Relaxed surfaces of WNiPt (C2/c)

Miller indices refer to the conventional cell with roughly a = 4.7 Å, b = 8.0 Å, c = 4.7 Å, beta = 110.7°. A slab's termination, or an adsorbate's site, needn't be the most stable one. Unless it was free, the lattice is the bulk crystal's, which may come from another functional.

A (001) slab (8 Ni, 8 Pt and 8 W atoms), relaxed in r2SCAN:
24
Lattice="4.6169 0 0 -2.2345 4.0401 0 0 0 30.2182" pbc="T T F"
Pt 1.095 0.61 7.344
W 3.388 1.967 7.455
Ni 1.127 3.245 7.486
W -0.417 3.25 9.52
Pt 4.111 0.597 9.597
Ni 1.848 1.93 9.598
W 2.584 0.548 11.807
Ni 0.342 1.875 11.789
Pt 2.686 3.218 11.798
Ni 1.029 0.476 14.007
W 3.398 1.794 13.989
Pt 1.061 3.175 14.006
Ni 4.114 0.417 16.211
Pt 1.848 1.758 16.212
W -0.489 3.139 16.229
W 2.56 0.345 18.411
Pt 0.223 1.715 18.42
Ni 2.567 3.059 18.429
Pt 1.032 0.296 20.622
Ni 1.061 3.003 20.621
W 3.326 1.683 20.698
Ni 1.782 1.688 22.732
W -0.479 2.966 22.763
Pt 4.048 0.283 22.874

A (010) slab (8 Ni, 8 Pt and 8 W atoms), relaxed in r2SCAN:
24
Lattice="4.6903 0 0 -1.6688 4.4223 0 0 0 29.3478" pbc="T T F"
Ni -0.417 1.106 7.485
Pt 1.094 3.317 7.471
W 1.928 1.106 8.719
W -1.252 3.317 8.669
Pt -0.417 1.106 10.043
Ni 1.094 3.317 10.081
Ni 1.928 1.106 11.339
Pt -1.252 3.317 11.386
W -0.417 1.106 12.713
W 1.094 3.317 12.651
Pt 1.928 1.106 13.979
Ni -1.252 3.317 14.022
Ni -0.417 1.106 15.326
Pt 1.094 3.317 15.368
W -1.252 3.317 16.635
W 1.928 1.106 16.697
Pt -0.417 1.106 17.961
Ni 1.094 3.317 18.008
Ni 1.928 1.106 19.267
Pt -1.252 3.317 19.304
W 1.094 3.317 20.628
W -0.417 1.106 20.678
Pt 1.928 1.106 21.877
Ni -1.252 3.317 21.863

A (100) slab (10 Ni, 10 Pt and 10 W atoms), relaxed in r2SCAN:
30
Lattice="4.7267 0 0 0 7.9539 0 0 0 23.5165" pbc="T T F"
Ni 1.12 0.59 7.434
W 3.512 1.955 7.45
Pt 1.153 3.246 7.36
Pt 3.516 4.708 7.36
W 1.149 5.999 7.45
Ni 3.484 7.364 7.434
W 0.336 2.017 9.513
Ni 2.729 3.323 9.539
Ni 0.365 4.631 9.539
W 2.699 5.937 9.513
Pt 2.692 0.704 9.6
Pt 0.329 7.25 9.6
Ni 4.252 0.652 11.758
W 1.889 1.973 11.758
Pt 4.252 3.291 11.758
Pt 1.889 4.663 11.758
W 4.252 5.981 11.758
Ni 1.889 7.302 11.758
Pt 1.086 0.704 13.917
Pt 3.449 7.25 13.917
W 3.442 2.017 14.003
Ni 1.05 3.323 13.977
Ni 3.413 4.631 13.977
W 1.079 5.937 14.003
Ni 2.658 0.59 16.082
W 0.266 1.955 16.067
W 2.629 5.999 16.067
Ni 0.295 7.364 16.082
Pt 2.626 3.246 16.157
Pt 0.262 4.708 16.157

A (13-1) slab (10 Ni, 10 Pt and 10 W atoms), relaxed in r2SCAN:
30
Lattice="5.356 0 0 1.3871 7.0399 0 0 0 23.5419" pbc="T T F"
Pt 0.721 3.566 7.343
Ni 3.372 3.578 7.446
Ni 4.75 5.942 7.442
Pt 2.083 5.966 7.376
W 4.68 1.217 7.487
W 2.063 1.283 7.529
W 3.398 5.114 9.522
W 6.082 5.126 9.535
Ni 0.69 0.434 9.606
Pt 3.367 0.397 9.637
Ni 2.038 2.754 9.552
Pt 4.719 2.794 9.605
W 0.667 1.897 11.744
Pt 2.04 4.256 11.706
W 3.366 1.947 11.798
Ni 4.71 4.301 11.757
Pt 3.38 6.629 11.836
Ni 6.066 6.583 11.785
Pt 4.67 1.051 13.937
Ni 3.343 3.411 13.936
Pt 6.022 3.447 13.905
Ni 1.995 1.09 13.99
W 2.022 5.77 14.02
W 4.694 5.758 14.007
W 1.97 2.562 16.013
Ni 0.661 0.266 16.096
W 4.709 2.628 16.054
Ni 6.026 4.943 16.1
Pt 3.312 0.278 16.199
Pt 3.337 4.918 16.166
